Relaxed structures from a DFT study of interstitial H near the interface of SiO2 on Si0.75Ge0.25(001) strained to Si

They can include metastable forms and reference structures, such as a clean host or a free molecule. Learned potentials proposed many of the starting structures, and made any amorphous part.

A periodic cell (Ge20H7O69Si113, net moment 1 μB), relaxed in HSE06:
209
Lattice="10.8886 0 0 0 10.8886 0 0.5327 0.1803 30.2467" pbc="T T T"
O 2.84 8.173 0.172
O 8.334 2.7 0.277
Si 4.434 4.048 0.59
Si 1.684 7.077 0.604
Si 3.959 9.299 0.634
Si 1.337 1.3 0.742
Si 7.562 7.385 0.719
Si 7.256 1.55 0.77
Si 9.226 9.116 0.758
Si 9.454 3.765 0.856
Si 2.814 5.305 1.752
Si 5.664 8.164 1.857
Si 2.852 0.021 1.997
Si 8.344 5.524 1.977
Si 0.143 8.191 1.999
Si 5.7 2.759 2.064
Si 8.296 10.829 2.1
Si 0.047 2.584 2.199
Si 4.492 6.452 2.929
Si 4.229 1.403 3.337
Si 1.512 4.057 3.318
Si 7.026 4.137 3.398
Si 9.713 6.808 3.387
Si 6.851 9.514 3.401
Si 1.436 9.61 3.373
Si 9.587 1.28 3.537
H 3.567 7.51 3.917
Si 2.879 2.756 4.715
Ge 5.568 5.407 4.747
Si 8.304 8.188 4.715
Si 8.319 2.76 4.79
Ge 0.156 5.414 4.761
Ge 5.516 10.902 4.786
Si 2.68 8.398 4.912
Ge 0.091 10.85 4.867
Ge 6.926 6.861 6.143
Ge 1.508 1.417 6.166
Ge 6.923 1.419 6.179
Si 4.174 4.09 6.159
Si 9.661 4.077 6.185
Ge 1.472 6.836 6.208
Si 9.591 9.486 6.208
Si 4.161 9.595 6.239
Si 8.289 5.448 7.52
Si 5.534 8.211 7.548
Si 2.83 0.051 7.594
Si 5.533 2.772 7.551
Si 11.004 2.75 7.57
Si 2.867 5.461 7.558
Si 10.955 8.168 7.58
Si 8.279 10.901 7.557
Si 4.171 1.437 8.912
Si 9.626 1.387 8.921
Si 1.503 4.09 8.907
Si 6.939 4.096 8.896
Si 4.194 6.848 8.924
Si 9.606 6.807 8.912
Si 1.462 9.532 8.901
Si 6.903 9.555 8.909
Si 8.265 8.182 10.244
Si 2.867 2.781 10.301
Si 8.285 2.761 10.293
Ge 10.984 5.424 10.278
Ge 5.564 5.451 10.294
Si 2.834 8.218 10.283
Ge 5.508 10.933 10.279
Ge 10.979 10.878 10.305
Ge 1.518 1.389 11.687
Ge 6.877 1.435 11.712
Si 4.207 4.098 11.713
Si 9.638 4.078 11.705
Ge 1.496 6.811 11.682
Ge 6.952 6.847 11.712
Si 9.579 9.491 11.654
Si 4.146 9.587 11.687
Si 11.019 2.735 13.047
Si 10.919 8.124 13.013
Si 5.53 8.254 13.001
Si 8.208 10.838 12.992
Si 8.318 5.444 13.097
Si 2.897 5.456 13.079
Si 2.842 10.92 13.139
Si 5.519 2.8 13.168
Si 9.593 1.305 14.25
Si 1.404 9.449 14.319
Si 1.537 4.07 14.401
Si 4.247 6.91 14.379
Si 6.858 9.541 14.426
Si 6.96 4.15 14.501
Si 9.627 6.816 14.493
Si 4.165 1.433 14.562
Si 10.877 10.768 15.584
Si 8.357 2.664 15.691
Si 2.788 8.179 15.705
Ge 11.073 5.426 15.801
Ge 5.754 5.758 15.837
Si 8.244 8.228 15.795
Si 2.999 2.986 15.939
Ge 5.56 10.928 15.902
O 1.048 0.893 16.313
Si 10.057 3.634 16.963
Si 7.283 1.175 17.139
Si 4.187 4.614 17.069
Si 1.798 6.584 17.109
Si 3.945 9.623 17.103
Si 9.393 9.765 17.078
Si 0.786 2.025 17.44
O 2.292 2.64 17.435
Ge 6.923 7.187 17.499
O 3.009 5.617 17.634
O 8.351 10.917 17.631
H 3.02 10.549 17.81
O 5.004 3.99 18.33
H 9.621 4.011 18.318
O 6.787 2.03 18.435
O 1.082 7.224 18.42
O 9.973 8.969 18.389
Si 5.329 8.573 18.617
O 11.174 1.253 18.769
Si 6.298 3.42 19.097
O 7.526 4.486 19.144
O 9.575 6.431 19.183
Si 10.614 7.686 19.151
Si 7.999 6.033 19.377
O 5.923 9.863 19.458
O 4.761 7.542 19.766
Si 10.904 1.264 20.355
O 5.812 3.125 20.591
O 11.033 8.164 20.634
O 9.319 1.2 20.732
O 0.653 2.627 20.903
O 4.642 0.797 21.015
O 7.747 6.33 20.965
Si 5.633 10.418 20.956
O 0.69 10.801 20.954
O 3.239 2.966 21.259
Si 4.572 7.678 21.373
Si 4.702 2.351 21.463
O 1.588 4.98 21.631
Si 10.929 9.46 21.591
O 7.034 10.898 21.569
O 3.051 7.269 21.721
Si 8.587 0.261 21.842
Si 1.766 3.362 21.8
O 4.93 9.208 21.782
O 9.351 9.727 21.85
O 5.537 6.692 22.202
Si 7.029 6.117 22.406
Si 2.331 6.084 22.548
O 6.992 4.558 22.861
O 5.219 2.531 22.986
O 0.79 9.18 22.983
O 8.728 0.954 23.283
O 1.491 2.846 23.301
O 3.465 5.251 23.345
O 1.342 6.714 23.647
O 7.735 6.96 23.593
Si 6.21 3.503 23.82
H 1.94 3.254 24.045
Si 0.676 8.089 24.162
O 10.033 7.779 24.478
Si 8.096 1.214 24.735
O 7.208 2.564 24.67
O 5.339 4.362 24.877
Si 3.926 5.128 24.875
Si 8.608 7.229 24.927
O 7.204 10.814 25.187
O 4.068 6.586 25.533
O 1.386 8.648 25.479
O 2.757 4.232 25.558
O 9.34 1.46 25.734
O 8.774 5.83 25.738
O 7.971 8.367 25.893
O 5.46 8.828 25.961
H 2.877 10.606 26.06
Si 6.904 9.553 26.167
O 0.78 2.706 26.386
Si 4.555 7.659 26.642
Si 2.174 9.454 26.634
Si 10.177 2.25 26.856
Si 2.056 3.575 26.855
O 9.376 3.62 27.203
Si 8.994 5.197 27.211
O 3.258 8.402 27.264
O 3.143 2.617 27.563
O 5.328 4.125 27.609
O 5.393 6.809 27.747
O 1.12 9.987 27.741
O 6.949 10.145 27.681
O 1.646 4.771 27.85
O 5.4 1.404 27.895
O 10.203 6.023 27.932
O 7.615 5.374 28.024
O 10.368 1.203 28.081
Si 4.618 2.784 28.198
Si 6.033 5.424 28.298
Si 6.166 0.226 28.715
Si 0.59 5.528 28.804
Si 11.086 10.809 28.778
O 10.007 9.796 29.442
O 1.377 6.739 29.529
H 7.841 7.299 29.532
O 5.101 10.22 29.55
O 7.209 0.958 29.7
O 4.532 3.03 29.791
O 10.92 4.464 29.872
O 5.776 5.323 29.898
O 1.076 0.423 30.028
H 2.45 2.499 30.111

A periodic cell (Ge20H7O69Si113, net moment 1 μB), relaxed in HSE06:
209
Lattice="10.8886 0 0 0 10.8886 0 0.5327 0.1803 30.2467" pbc="T T T"
O 2.851 8.163 0.028
O 8.338 2.701 0.269
Si 4.437 4.083 0.623
Si 1.711 7.09 0.567
Si 3.952 9.267 0.598
Si 1.327 1.246 0.757
Si 7.266 1.549 0.767
Si 7.551 7.364 0.764
Si 9.224 9.103 0.772
Si 9.463 3.756 0.852
Si 2.817 5.36 1.8
Si 5.655 8.195 1.874
Si 8.358 5.508 1.993
Si 0.173 8.193 1.994
Si 2.838 10.846 2.011
Si 5.699 2.749 2.062
Si 8.313 10.839 2.099
Si 0.061 2.581 2.192
H 3.108 8.007 2.416
Si 4.061 6.931 3.104
Si 4.215 1.385 3.321
Si 1.509 4.062 3.313
Si 6.974 4.179 3.393
Si 9.729 6.811 3.382
Si 1.475 9.543 3.422
Si 6.86 9.539 3.393
Si 9.586 1.3 3.532
Si 2.878 2.753 4.704
Ge 5.497 5.49 4.738
Si 8.306 8.189 4.702
Si 8.281 2.784 4.793
Ge 0.156 5.409 4.766
Si 2.841 8.19 4.793
Ge 5.509 10.896 4.784
Ge 0.095 10.843 4.861
Ge 6.936 6.854 6.139
Ge 1.513 1.407 6.156
Ge 6.919 1.407 6.176
Si 4.175 4.089 6.15
Si 9.658 4.069 6.18
Ge 1.513 6.811 6.196
Si 4.171 9.521 6.194
Si 9.594 9.482 6.2
Si 5.538 2.765 7.544
Si 8.295 5.434 7.52
Si 11.007 2.733 7.564
Si 2.865 5.428 7.572
Si 5.554 8.2 7.553
Si 10.977 8.161 7.554
Si 2.834 10.893 7.551
Si 8.281 10.888 7.555
Si 4.173 1.402 8.879
Si 9.629 1.375 8.916
Si 1.499 4.065 8.913
Si 6.941 4.086 8.894
Si 4.2 6.832 8.916
Si 9.626 6.799 8.893
Si 1.468 9.519 8.89
Si 6.913 9.545 8.914
Si 8.282 8.169 10.235
Si 2.869 2.744 10.285
Si 8.288 2.749 10.289
Ge 5.567 5.439 10.293
Ge 10.988 5.411 10.275
Si 2.839 8.203 10.275
Ge 5.511 10.921 10.274
Ge 10.984 10.864 10.297
Ge 1.522 1.369 11.685
Ge 6.88 1.423 11.707
Si 4.208 4.073 11.697
Si 9.64 4.067 11.702
Ge 1.501 6.798 11.677
Ge 6.962 6.834 11.703
Si 9.587 9.477 11.65
Si 4.149 9.573 11.681
Si 11.023 2.721 13.041
Si 10.925 8.112 13.011
Si 5.536 8.241 12.993
Si 8.213 10.824 12.986
Si 2.901 5.436 13.067
Si 8.321 5.431 13.095
Si 2.845 10.903 13.138
Si 5.521 2.787 13.163
Si 9.596 1.292 14.244
Si 1.408 9.435 14.32
Si 1.54 4.057 14.395
Si 4.252 6.892 14.368
Si 6.861 9.528 14.42
Si 6.961 4.138 14.498
Si 9.629 6.804 14.49
Si 4.167 1.421 14.557
Si 10.879 10.755 15.582
Si 8.36 2.651 15.684
Si 2.794 8.161 15.699
Ge 11.077 5.414 15.795
Ge 5.756 5.747 15.835
Si 8.244 8.214 15.793
Si 3.001 2.974 15.934
Ge 5.564 10.916 15.897
O 1.046 0.88 16.317
Si 10.059 3.623 16.957
Si 7.286 1.165 17.136
Si 4.189 4.601 17.066
Si 1.8 6.571 17.107
Si 3.947 9.612 17.094
Si 9.393 9.753 17.074
Si 0.788 2.016 17.441
O 2.294 2.63 17.429
Ge 6.921 7.178 17.5
O 3.01 5.603 17.632
O 8.353 10.906 17.628
H 3.017 10.538 17.793
O 5.007 3.979 18.326
H 9.618 4.005 18.31
O 6.791 2.021 18.431
O 1.081 7.211 18.416
O 9.974 8.957 18.384
Si 5.325 8.568 18.616
O 11.179 1.254 18.775
Si 6.301 3.41 19.095
O 7.528 4.478 19.144
Si 10.615 7.676 19.148
O 9.575 6.422 19.184
Si 7.998 6.025 19.38
O 5.92 9.858 19.457
O 4.748 7.541 19.764
Si 10.904 1.261 20.361
O 5.815 3.115 20.589
O 11.033 8.158 20.63
O 9.317 1.199 20.731
O 0.652 2.622 20.916
O 4.635 0.794 21.011
O 7.744 6.322 20.967
Si 5.628 10.415 20.954
O 0.685 10.795 20.957
O 3.24 2.969 21.252
Si 4.563 7.677 21.372
Si 4.7 2.347 21.459
O 1.587 4.975 21.648
Si 10.92 9.453 21.588
O 7.028 10.901 21.567
O 3.043 7.268 21.726
Si 8.582 0.258 21.838
Si 1.77 3.357 21.809
O 4.924 9.207 21.779
O 9.34 9.72 21.835
O 5.53 6.691 22.196
Si 7.02 6.116 22.407
Si 2.329 6.084 22.56
O 6.978 4.559 22.866
O 5.213 2.527 22.983
O 0.77 9.172 22.985
O 8.732 0.945 23.281
O 1.51 2.834 23.31
O 3.467 5.259 23.359
O 7.72 6.962 23.597
O 1.338 6.714 23.658
Si 6.201 3.498 23.822
H 1.953 3.248 24.055
Si 0.66 8.085 24.168
O 10.02 7.764 24.486
Si 8.092 1.209 24.73
O 7.208 2.56 24.662
O 5.329 4.344 24.889
Si 3.921 5.119 24.89
Si 8.589 7.227 24.934
O 7.192 10.811 25.171
O 1.362 8.657 25.483
O 2.744 4.221 25.558
O 4.071 6.57 25.562
O 9.329 1.454 25.738
O 8.741 5.827 25.746
O 7.957 8.372 25.898
O 5.446 8.832 25.96
H 2.847 10.617 26.071
Si 6.888 9.561 26.163
O 0.762 2.702 26.403
Si 2.151 9.458 26.64
Si 4.545 7.666 26.654
Si 10.157 2.244 26.868
Si 2.038 3.578 26.86
O 9.353 3.616 27.209
Si 8.972 5.194 27.217
O 3.24 8.406 27.256
O 3.125 2.632 27.583
O 5.293 4.168 27.642
O 6.926 10.179 27.667
O 1.629 4.787 27.838
O 5.392 6.843 27.774
O 1.097 9.981 27.751
O 5.396 1.46 27.936
O 10.182 6.025 27.928
O 7.601 5.377 28.043
O 10.343 1.192 28.091
Si 4.589 2.825 28.231
Si 6.022 5.455 28.327
Si 6.152 0.249 28.718
Si 0.575 5.54 28.798
Si 11.051 10.791 28.788
O 9.974 9.768 29.444
O 1.357 6.752 29.518
O 5.078 10.248 29.536
H 7.813 7.297 29.577
O 7.213 0.953 29.706
O 4.471 3.098 29.821
O 10.914 4.471 29.867
O 5.781 5.356 29.933
O 1.021 0.392 30.057
H 2.466 2.411 30.107

A periodic cell (Ge20H7O69Si113, charge -1), relaxed in HSE06:
209
Lattice="10.8886 0 0 0 10.8886 0 0.5327 0.1803 30.2467" pbc="T T T"
O 2.822 8.186 0.188
O 8.318 2.707 0.287
Si 4.408 4.092 0.644
Si 1.667 7.091 0.629
Si 1.3 1.316 0.712
Si 3.94 9.314 0.671
Si 7.244 1.559 0.796
Si 7.464 7.38 0.778
Si 9.151 9.098 0.753
Si 9.432 3.777 0.878
Si 2.817 5.379 1.846
Si 2.813 0.05 1.979
Si 8.326 5.53 1.997
Si 0.082 8.197 1.976
Si 5.59 8.185 1.966
Si 5.678 2.762 2.083
Si 8.294 10.835 2.11
Si 0.046 2.604 2.197
Si 4.237 6.702 3.232
Si 4.21 1.393 3.347
Si 1.498 4.07 3.337
Si 1.405 9.595 3.317
Si 7.008 4.147 3.414
Si 9.716 6.796 3.402
H 4.028 9.33 3.442
Si 6.86 9.533 3.426
Si 9.601 1.282 3.533
Si 3.111 8.412 4.402
Si 2.88 2.761 4.718
Si 8.313 8.184 4.719
Ge 5.535 0.033 4.81
Si 8.336 2.779 4.789
Ge 5.531 5.417 4.758
Ge 0.208 5.462 4.799
Ge 0.093 10.818 4.855
Ge 1.677 6.975 6.035
Ge 1.518 1.388 6.149
Ge 6.941 6.838 6.143
Ge 6.954 1.43 6.179
Si 4.178 4.077 6.181
Si 9.698 4.089 6.17
Si 4.186 9.529 6.183
Si 9.611 9.461 6.218
Si 8.314 5.433 7.514
Si 2.844 5.481 7.513
Si 0.149 8.125 7.504
Si 5.548 8.191 7.543
Si 2.843 10.875 7.546
Si 0.133 2.733 7.553
Si 5.551 2.759 7.553
Si 8.297 10.888 7.55
Si 4.185 1.387 8.872
Si 9.644 1.375 8.911
Si 1.527 4.081 8.877
Si 6.956 4.087 8.892
Si 4.199 6.821 8.902
Si 9.661 6.803 8.865
Si 1.469 9.506 8.879
Si 6.923 9.535 8.896
Si 8.306 8.164 10.211
Si 8.301 2.747 10.283
Si 2.885 2.751 10.261
Ge 5.576 5.441 10.281
Ge 11.004 5.405 10.254
Si 2.85 8.201 10.263
Ge 5.523 10.909 10.264
Ge 10.999 10.86 10.287
Si 9.598 9.475 11.638
Ge 1.538 1.374 11.667
Ge 6.891 1.416 11.697
Si 4.222 4.071 11.685
Si 9.657 4.067 11.689
Ge 1.513 6.793 11.663
Ge 6.979 6.836 11.685
Si 4.159 9.567 11.673
Si 11.038 2.721 13.029
Si 10.937 8.109 12.998
Si 5.551 8.237 12.982
Si 8.226 10.82 12.978
Si 2.913 5.433 13.055
Si 8.334 5.431 13.08
Si 2.857 10.904 13.124
Si 5.532 2.783 13.152
Si 9.612 1.29 14.234
Si 1.419 9.436 14.307
Si 1.552 4.056 14.386
Si 4.263 6.89 14.358
Si 6.872 9.526 14.412
Si 4.178 1.419 14.549
Si 6.974 4.136 14.484
Si 9.64 6.803 14.48
Si 10.89 10.752 15.573
Si 8.37 2.649 15.673
Si 2.803 8.159 15.69
Ge 11.088 5.413 15.787
Ge 5.766 5.741 15.825
Si 8.253 8.21 15.786
Si 3.01 2.972 15.927
Ge 5.575 10.915 15.889
O 1.053 0.865 16.331
Si 10.068 3.622 16.947
Si 7.297 1.164 17.126
Si 4.198 4.6 17.058
Si 1.809 6.57 17.1
Si 3.957 9.609 17.085
Si 9.4 9.75 17.062
Si 0.796 2.016 17.436
O 2.302 2.628 17.426
Ge 6.928 7.176 17.494
O 3.021 5.604 17.63
O 8.364 10.906 17.625
H 3.031 10.531 17.796
O 5.016 3.979 18.323
H 9.63 3.998 18.303
O 6.805 2.021 18.426
O 1.091 7.207 18.416
O 9.985 8.959 18.379
Si 5.333 8.566 18.608
O 11.188 1.269 18.782
Si 6.311 3.41 19.087
O 7.537 4.478 19.148
Si 10.624 7.678 19.142
O 9.582 6.427 19.191
Si 8.003 6.029 19.377
O 5.924 9.858 19.455
O 4.757 7.543 19.767
Si 10.909 1.27 20.364
O 5.824 3.115 20.583
O 11.041 8.165 20.626
O 9.323 1.207 20.738
O 0.656 2.627 20.931
Si 5.632 10.419 20.947
O 4.639 0.798 21.009
O 7.748 6.321 20.969
O 0.689 10.802 20.961
O 3.245 2.976 21.246
Si 4.571 7.683 21.372
Si 4.706 2.353 21.453
Si 10.924 9.457 21.587
O 7.031 10.905 21.561
O 1.593 4.982 21.652
O 3.051 7.274 21.729
Si 8.584 0.262 21.839
Si 1.779 3.364 21.813
O 4.928 9.214 21.779
O 9.344 9.724 21.833
O 5.539 6.702 22.202
Si 7.028 6.121 22.411
Si 2.333 6.092 22.564
O 6.976 4.565 22.873
O 5.211 2.536 22.979
O 0.77 9.179 22.986
O 8.725 0.943 23.286
O 1.531 2.841 23.315
O 3.469 5.267 23.364
O 7.734 6.964 23.598
O 1.338 6.724 23.657
Si 6.196 3.503 23.826
H 1.959 3.265 24.064
Si 0.665 8.096 24.175
O 10.026 7.778 24.498
Si 8.086 1.21 24.736
O 7.201 2.561 24.661
O 5.322 4.345 24.893
Si 3.916 5.126 24.899
Si 8.595 7.234 24.944
O 7.185 10.814 25.178
O 1.38 8.667 25.482
O 2.732 4.236 25.563
O 4.068 6.58 25.563
O 9.326 1.463 25.735
O 8.749 5.837 25.755
O 7.953 8.38 25.897
O 5.443 8.831 25.982
H 2.859 10.613 26.108
Si 6.884 9.566 26.18
O 0.764 2.701 26.396
Si 4.544 7.661 26.672
Si 2.151 9.456 26.665
Si 10.158 2.248 26.871
Si 2.035 3.577 26.867
O 9.36 3.623 27.204
Si 8.981 5.202 27.23
O 3.236 8.396 27.278
O 3.133 2.629 27.565
O 5.311 4.14 27.655
O 6.93 10.186 27.676
O 5.387 6.82 27.776
O 1.084 9.974 27.761
O 1.621 4.772 27.854
O 10.196 6.032 27.931
O 5.366 1.431 27.975
O 7.604 5.376 28.044
O 10.341 1.192 28.084
Si 4.582 2.813 28.256
Si 6.025 5.437 28.342
Si 6.15 0.232 28.752
Si 0.576 5.535 28.822
Si 11.034 10.789 28.801
O 9.939 9.771 29.426
O 1.388 6.731 29.535
H 7.743 7.294 29.589
O 5.108 10.19 29.561
O 7.207 0.957 29.722
O 4.436 3.105 29.836
O 10.884 4.476 29.876
O 5.774 5.343 29.939
H 2.314 2.491 29.994
O 1 0.395 30.064

A periodic cell (Ge20H7O69Si113, net moment 1 μB), relaxed in HSE06:
209
Lattice="10.8886 0 0 0 10.8886 0 0.5327 0.1803 30.2467" pbc="T T T"
O 2.819 8.182 0.182
O 8.319 2.707 0.279
Si 4.409 4.092 0.634
Si 1.661 7.086 0.608
Si 1.286 1.298 0.697
Si 9.143 9.104 0.745
Si 3.934 9.308 0.659
Si 7.243 1.559 0.777
Si 7.46 7.378 0.763
Si 9.436 3.777 0.856
Si 2.813 5.382 1.834
Si 2.804 0.044 1.969
Si 8.319 5.526 1.977
Si 0.082 8.192 1.958
Si 5.586 8.173 1.954
Si 5.676 2.755 2.07
Si 8.28 10.837 2.105
Si 0.044 2.598 2.181
Si 4.227 6.7 3.233
Si 4.207 1.385 3.339
Si 1.508 4.054 3.316
Si 1.415 9.576 3.316
Si 7.005 4.143 3.398
Si 9.7 6.806 3.378
Si 6.847 9.53 3.421
Si 9.604 1.275 3.519
H 3.974 9.207 3.646
Si 2.995 8.289 4.524
Si 2.882 2.755 4.715
Ge 0.174 5.431 4.746
Si 8.305 8.185 4.714
Si 8.333 2.773 4.776
Ge 5.544 5.423 4.755
Ge 0.107 10.824 4.848
Ge 5.521 10.912 4.815
Ge 6.946 6.84 6.145
Ge 1.573 6.865 6.12
Ge 1.522 1.392 6.15
Ge 6.954 1.429 6.174
Si 4.195 4.069 6.165
Si 9.688 4.078 6.174
Si 4.177 9.52 6.205
Si 9.606 9.478 6.199
Si 8.316 5.435 7.515
Si 2.891 5.46 7.536
Si 0.132 8.17 7.525
Si 8.301 10.896 7.548
Si 0.136 2.733 7.553
Si 5.561 2.76 7.552
Si 5.561 8.191 7.551
Si 2.843 10.886 7.556
Si 4.197 1.392 8.876
Si 9.647 1.379 8.914
Si 1.524 4.081 8.883
Si 6.963 4.089 8.895
Si 4.215 6.833 8.92
Si 9.666 6.797 8.87
Si 1.481 9.52 8.896
Si 6.931 9.545 8.899
Si 8.314 8.17 10.211
Si 2.893 2.755 10.263
Si 8.307 2.751 10.287
Ge 5.587 5.441 10.29
Ge 11.013 5.411 10.263
Si 2.856 8.205 10.275
Ge 5.532 10.915 10.27
Ge 11 10.87 10.296
Si 9.603 9.479 11.643
Ge 1.544 1.382 11.67
Ge 6.898 1.422 11.703
Si 4.228 4.074 11.69
Si 9.662 4.07 11.694
Ge 1.519 6.798 11.674
Ge 6.989 6.841 11.688
Si 4.168 9.573 11.679
Si 11.045 2.726 13.033
Si 10.941 8.114 13.004
Si 5.56 8.242 12.985
Si 8.23 10.824 12.981
Si 2.921 5.436 13.062
Si 8.342 5.437 13.085
Si 2.865 10.911 13.127
Si 5.538 2.787 13.157
Si 9.617 1.294 14.234
Si 1.426 9.442 14.309
Si 1.558 4.06 14.392
Si 4.274 6.893 14.36
Si 6.879 9.531 14.417
Si 6.98 4.142 14.488
Si 9.646 6.809 14.486
Si 4.184 1.424 14.554
Si 10.897 10.759 15.575
Si 8.378 2.655 15.673
Si 2.812 8.164 15.688
Ge 11.094 5.418 15.79
Ge 5.774 5.747 15.83
Si 8.26 8.217 15.791
Si 3.016 2.976 15.933
Ge 5.58 10.919 15.892
O 1.06 0.881 16.317
Si 10.074 3.627 16.95
Si 7.303 1.17 17.128
Si 4.205 4.605 17.064
Si 1.815 6.577 17.102
Si 3.962 9.613 17.086
Si 9.409 9.757 17.068
Si 0.801 2.018 17.439
O 2.308 2.632 17.428
Ge 6.935 7.182 17.498
O 3.028 5.611 17.626
O 8.37 10.912 17.621
H 3.029 10.539 17.783
O 5.023 3.987 18.326
H 9.629 4.011 18.301
O 6.809 2.029 18.422
O 1.096 7.217 18.411
O 9.991 8.964 18.379
Si 5.337 8.572 18.613
O 11.186 1.257 18.772
Si 6.319 3.416 19.091
O 7.545 4.484 19.144
Si 10.631 7.684 19.146
O 9.59 6.432 19.188
Si 8.013 6.032 19.38
O 5.926 9.868 19.452
O 4.762 7.547 19.766
Si 10.914 1.273 20.359
O 5.834 3.117 20.585
O 11.05 8.171 20.627
O 9.329 1.215 20.738
O 0.665 2.637 20.902
Si 5.635 10.427 20.947
O 4.64 0.805 21.007
O 7.753 6.327 20.968
O 0.695 10.808 20.961
O 3.252 2.989 21.233
Si 4.575 7.688 21.373
Si 4.708 2.36 21.451
O 1.595 4.99 21.643
Si 10.928 9.464 21.587
O 7.035 10.915 21.557
O 3.055 7.281 21.727
Si 8.589 0.267 21.836
Si 1.782 3.371 21.795
O 4.934 9.22 21.776
O 9.347 9.729 21.826
O 5.543 6.706 22.201
Si 7.031 6.125 22.409
Si 2.335 6.098 22.558
O 6.981 4.569 22.871
O 5.207 2.545 22.979
O 0.769 9.185 22.989
O 8.728 0.941 23.287
O 1.526 2.839 23.294
O 3.471 5.271 23.359
O 7.74 6.969 23.594
O 1.341 6.728 23.654
Si 6.198 3.509 23.822
H 1.966 3.25 24.042
Si 0.669 8.098 24.174
O 10.032 7.778 24.51
Si 8.08 1.209 24.731
O 7.199 2.562 24.659
O 5.329 4.355 24.893
Si 3.917 5.124 24.891
Si 8.596 7.237 24.94
O 7.174 10.814 25.172
O 2.741 4.216 25.549
O 1.387 8.67 25.481
O 4.051 6.571 25.574
O 9.311 1.454 25.746
O 8.743 5.838 25.755
O 7.95 8.38 25.897
O 5.437 8.825 25.974
H 2.853 10.626 26.124
Si 6.876 9.562 26.166
O 0.756 2.694 26.386
Si 4.536 7.659 26.669
Si 2.15 9.458 26.665
Si 2.028 3.572 26.848
Si 10.152 2.245 26.864
O 9.36 3.623 27.209
Si 8.972 5.2 27.224
O 3.236 8.402 27.286
O 3.115 2.63 27.575
O 5.298 4.14 27.659
O 6.916 10.181 27.669
O 1.61 4.778 27.825
O 5.38 6.824 27.78
O 1.078 9.963 27.769
O 10.177 6.034 27.942
O 5.352 1.432 27.982
O 7.597 5.371 28.046
O 10.343 1.196 28.089
Si 4.566 2.815 28.253
Si 6.018 5.439 28.334
Si 6.147 0.233 28.74
Si 0.572 5.531 28.801
Si 11.023 10.783 28.791
O 9.92 9.771 29.422
O 1.385 6.725 29.523
H 7.724 7.301 29.577
O 5.113 10.195 29.573
O 7.21 0.953 29.71
O 4.422 3.108 29.839
O 10.903 4.468 29.87
O 5.773 5.345 29.939
H 2.328 2.451 29.976
O 0.976 0.371 30.078
